Relaxed structures: P42/mnm GeO2(110) on Ibam Ba2ZnSb2(110)

3 cells of GeO2(110) on 1 of Ba2ZnSb2(110), with [1-1-1] along [001]; the film is strained by +2.9% and +0.4% in the plane and −0.1% along its normal. The learned potential PET-MAD placed the film on the substrate, for up to three pairs of terminations. DFT then relaxed up to 6 Å on each side of the interface, with the rest of the substrate held and the rest of the film rigid, and the same atoms of each slab alone.

The interface (16 Ba, 36 Ge, 72 O, 16 Sb and 8 Zn atoms), relaxed in r2SCAN+rVV10:
148
Lattice="6.9684 0 0 -3.4842 7.9499 0 0 0 57.6" pbc="T T F"
Ba -0.002 1.152 6.545
Sb 3.483 1.131 7.105
Ba 3.484 4.507 8.175
Sb -0.003 3.837 8.517
Zn 1.801 1.826 9.172
Zn 5.162 1.827 9.172
Sb 3.483 7.713 9.711
Ba 0 7.015 10.077
Sb 3.483 2.556 11.179
Ba 0 2.603 11.898
Ba 3.484 5.77 12.75
Sb 0 5.804 13.507
Ba 3.484 1.277 14.507
Sb 0 0.645 14.926
Zn -1.742 6.529 15.535
Zn 1.742 6.529 15.535
Sb 3.484 4.463 16.145
Ba 0 3.832 16.563
Sb 0 7.254 17.564
Ba 3.484 7.289 18.321
Ba 3.484 2.505 19.172
Sb 0 2.54 19.929
Ba 0 5.962 20.93
Sb 3.484 5.331 21.348
Zn 1.742 3.265 21.958
Zn 5.226 3.265 21.958
Sb 3.484 1.199 22.567
Ba 0 0.567 22.986
Sb 0 3.99 23.986
Ba 3.484 4.024 24.743
Ba 0 7.191 25.595
Sb 3.502 7.211 26.41
Ba 0.022 2.676 27.404
Sb 3.533 2.036 27.765
Zn 1.7 7.726 28.308
Zn -1.748 7.761 28.402
Sb -0.021 5.766 28.96
Ba 3.305 5.116 30.218
Sb 0.098 0.834 30.464
Ba 3.503 0.655 30.907
O 2.499 5.004 32.687
O 3.631 2.36 32.762
O 1.397 7.696 32.812
Ge 0.636 0.968 33.274
O 2.418 0.129 33.672
O 1.202 2.895 33.73
O 4.919 4.52 33.814
O 3.72 7.084 33.847
O 6.004 1.9 33.884
Ge 2.983 3.659 33.866
O 0.105 5.514 33.864
Ge 1.925 6.315 33.885
Ge 4.276 1.06 33.999
Ge -0.409 3.679 34.137
Ge -1.571 6.341 34.146
O 2.479 4.981 35.145
O 3.606 2.361 35.179
O 1.3 7.638 35.198
O 0.75 1.025 35.892
O -0.413 3.695 35.922
O -1.565 6.327 35.928
O 3.108 0.517 37.114
O 5.345 1.546 37.083
Ge 0.182 2.305 37.077
Ge 3.638 2.354 37.093
O 1.949 3.184 37.102
O 4.202 4.194 37.083
Ge 2.492 5.002 37.086
O 0.78 5.807 37.117
O 3.024 6.822 37.085
Ge -2.179 7.701 37.085
Ge 1.33 7.653 37.091
Ge -0.992 5.004 37.18
O 0.747 1.029 38.308
O -0.415 3.679 38.308
O -1.576 6.329 38.308
O 3.652 2.355 39.012
O 2.491 5.005 39.012
O 1.329 7.655 39.012
O 2.448 0.217 40.213
Ge 0.748 1.028 40.215
Ge 4.231 1.029 40.215
O 6.015 1.843 40.216
O 1.287 2.867 40.213
Ge -0.414 3.678 40.215
Ge 3.07 3.679 40.215
O 4.854 4.493 40.216
O 0.125 5.517 40.213
Ge -1.575 6.328 40.215
Ge 1.908 6.329 40.215
O 3.692 7.143 40.216
O 3.65 2.354 41.418
O 2.489 5.004 41.418
O 1.327 7.654 41.418
O 0.749 1.03 42.121
O -0.413 3.68 42.121
O -1.574 6.33 42.121
O 3.112 0.518 43.325
O 5.352 1.542 43.322
Ge 0.166 2.354 43.324
Ge 3.651 2.353 43.324
O 1.95 3.168 43.325
O 4.19 4.192 43.322
Ge -0.995 5.004 43.324
Ge 2.49 5.003 43.324
O 0.789 5.818 43.325
O 3.029 6.842 43.322
Ge -2.157 7.654 43.324
Ge 1.328 7.653 43.324
O 0.747 1.029 44.527
O -0.415 3.679 44.527
O -1.576 6.329 44.527
O 3.652 2.355 45.23
O 2.491 5.005 45.23
O 1.329 7.655 45.23
O 2.467 0.221 46.427
Ge 4.232 1.028 46.382
O 5.998 1.838 46.428
O 1.306 2.871 46.427
Ge 3.07 3.678 46.382
O 4.837 4.488 46.428
O 0.144 5.521 46.427
Ge 1.909 6.328 46.382
O 3.675 7.138 46.428
Ge 0.748 1.029 46.479
Ge -0.414 3.678 46.479
Ge -1.575 6.329 46.479
O 3.651 2.353 47.613
O 2.49 5.003 47.613
O 1.328 7.653 47.613
O 0.748 1.028 48.352
O -0.414 3.678 48.352
O -1.575 6.328 48.352
Ge 3.652 2.353 49.419
Ge 2.491 5.003 49.419
Ge 1.329 7.653 49.419
O 3.167 0.543 49.694
O 5.297 1.516 49.694
Ge 0.167 2.354 49.705
O 2.006 3.193 49.694
O 4.136 4.166 49.694
Ge -0.995 5.004 49.705
O 0.844 5.843 49.694
O 2.974 6.816 49.694
Ge -2.156 7.654 49.705
O 0.746 1.028 50.778
O -0.416 3.678 50.778
O -1.577 6.328 50.778

The strained slab of P42/mnm GeO2(110) alone (36 Ge and 72 O atoms), relaxed in r2SCAN+rVV10:
108
Lattice="6.9684 0 0 -3.4842 7.9499 0 0 0 32" pbc="T T F"
O 3.635 2.321 6.991
O 2.475 4.971 6.99
O 1.314 7.621 6.993
O 2.383 0.159 8.089
Ge 4.219 0.998 8.056
O 6.057 1.833 8.088
O 1.219 2.81 8.089
Ge 3.056 3.646 8.056
O 4.893 4.483 8.089
O 0.059 5.46 8.088
Ge 1.895 6.296 8.057
O 3.732 7.134 8.089
Ge 0.736 0.997 8.352
Ge -0.428 3.647 8.353
Ge -1.589 6.296 8.352
O 3.638 2.323 9.416
O 2.475 4.97 9.417
O 1.314 7.622 9.416
O 0.738 0.997 10.156
O -0.424 3.647 10.157
O -1.591 6.294 10.156
O 3.081 0.479 11.344
O 5.35 1.512 11.336
Ge 3.634 2.322 11.282
O 1.915 3.13 11.345
O 4.193 4.162 11.338
Ge 2.475 4.97 11.282
O 0.758 5.777 11.343
O 3.032 6.81 11.339
Ge 1.314 7.619 11.282
Ge 0.15 2.319 11.382
Ge -1.01 4.969 11.383
Ge -2.17 7.62 11.382
O 0.731 0.994 12.539
O -0.431 3.644 12.539
O -1.592 6.294 12.539
O 3.636 2.32 13.242
O 2.475 4.97 13.242
O 1.314 7.62 13.242
O 2.432 0.182 14.443
Ge 0.732 0.993 14.445
Ge 4.215 0.994 14.445
O 6 1.808 14.446
O 1.271 2.832 14.443
Ge -0.429 3.643 14.445
Ge 3.054 3.644 14.445
O 4.838 4.458 14.446
O 0.11 5.482 14.443
Ge -1.591 6.293 14.445
Ge 1.893 6.294 14.445
O 3.677 7.108 14.446
O 3.634 2.319 15.648
O 2.473 4.969 15.648
O 1.312 7.619 15.648
O 0.733 0.995 16.352
O -0.428 3.645 16.352
O -1.59 6.295 16.352
O 3.096 0.483 17.555
O 5.336 1.507 17.553
Ge 0.151 2.319 17.555
Ge 3.635 2.318 17.554
O 1.935 3.133 17.555
O 4.175 4.157 17.553
Ge -1.011 4.969 17.555
Ge 2.474 4.968 17.554
O 0.773 5.783 17.555
O 3.013 6.807 17.553
Ge -2.172 7.619 17.555
Ge 1.313 7.618 17.554
O 0.731 0.994 18.757
O -0.431 3.644 18.757
O -1.592 6.294 18.757
O 3.636 2.32 19.461
O 2.475 4.97 19.461
O 1.314 7.62 19.461
Ge 4.216 0.993 20.612
Ge 3.054 3.643 20.612
Ge 1.893 6.293 20.612
O 2.451 0.186 20.657
Ge 0.732 0.993 20.71
O 5.982 1.803 20.658
O 1.29 2.836 20.657
Ge -0.429 3.643 20.71
O 4.821 4.453 20.658
O 0.129 5.486 20.657
Ge -1.591 6.293 20.71
O 3.659 7.103 20.658
O 3.635 2.318 21.844
O 2.474 4.968 21.844
O 1.313 7.618 21.844
O 0.732 0.993 22.582
O -0.429 3.643 22.582
O -1.591 6.293 22.582
Ge 3.636 2.318 23.649
Ge 2.475 4.968 23.649
Ge 1.314 7.618 23.649
O 3.151 0.508 23.924
O 5.281 1.481 23.924
Ge 0.151 2.318 23.936
O 1.99 3.158 23.924
O 4.12 4.131 23.924
Ge -1.01 4.968 23.936
O 0.829 5.808 23.924
O 2.959 6.781 23.924
Ge -2.172 7.618 23.936
O 0.73 0.993 25.009
O -0.432 3.643 25.009
O -1.593 6.293 25.009
